Relaxed surfaces of UAsTe (P4/nmm)

Miller indices refer to the conventional cell with roughly a = 4.2 Å, c = 8.8 Å. A slab's termination, or an adsorbate's site, needn't be the most stable one. Unless it was free, the lattice is the bulk crystal's, which may come from another functional.

A (001) slab (4 As, 4 Te and 4 U atoms, net moment 10.2 μB), relaxed in r2SCAN:
12
Lattice="4.1483 0 0 0 4.1483 0 0 0 31.3965" pbc="T T F"
Te 1.037 1.037 7.636
U 3.111 3.111 8.892
As 3.111 1.037 11.135
As 1.037 3.111 11.135
U 1.037 1.037 13.386
Te 3.111 3.111 14.542
Te 1.037 1.037 16.854
U 3.111 3.111 18.011
As 3.111 1.037 20.261
As 1.037 3.111 20.261
U 1.037 1.037 22.505
Te 3.111 3.111 23.76

A (111) slab (8 As, 8 Te and 8 U atoms, net moment 21.2 μB), relaxed in r2SCAN:
24
Lattice="5.8665 0 0 2.9333 9.611 0 0 0 25.2146" pbc="T T F"
Te 2.933 2.729 7.737
U 5.867 1.811 7.991
Te 5.866 5.08 8.601
As 4.164 8.736 8.631
As 7.569 8.737 8.631
U 2.933 6.077 9.134
U 2.933 0.875 10.493
Te 5.867 1.962 10.975
As 4.348 7.873 11.202
As 7.386 7.873 11.202
Te 2.933 4.118 11.542
U 5.867 5.249 11.811
U 2.933 9.497 13.404
Te 2.933 1.017 13.673
As 4.452 6.873 14.013
As 7.281 6.873 14.013
Te 5.867 3.173 14.239
U 2.933 4.26 14.721
U 5.867 8.669 16.081
Te 5.867 0.055 16.613
As 4.635 6.009 16.584
As 7.098 6.009 16.584
U 5.867 3.324 17.224
Te 2.933 2.405 17.477

A (112) slab (10 As, 10 Te and 10 U atoms, net moment 25 μB), relaxed in r2SCAN:
30
Lattice="5.8665 0 0 0 10.8712 0 0 0 26.5111" pbc="T T F"
Te 2.933 6.079 7.739
As 1.715 9.535 8.262
As 4.152 9.535 8.262
U 0 1.103 8.492
U 0 7.116 8.626
Te 2.933 2.16 8.711
Te 0 4.161 9.979
U 2.933 4.996 10.63
U 2.933 10.459 10.797
As 1.619 7.711 11.028
As 4.247 7.711 11.028
Te 0 0.501 11.456
Te 2.933 2.453 12.555
U 0 3.456 13.135
As 1.587 6.123 13.256
As 4.279 6.123 13.256
U 0 8.789 13.376
Te 2.933 9.792 13.956
Te 0 0.873 15.055
As 1.619 4.534 15.483
As 4.247 4.534 15.483
U 2.933 1.786 15.715
U 2.933 7.249 15.881
Te 0 8.085 16.532
Te 2.933 10.085 17.801
U 0 5.129 17.885
U 0 0.27 18.019
As 1.715 2.71 18.249
As 4.152 2.71 18.249
Te 2.933 6.166 18.772
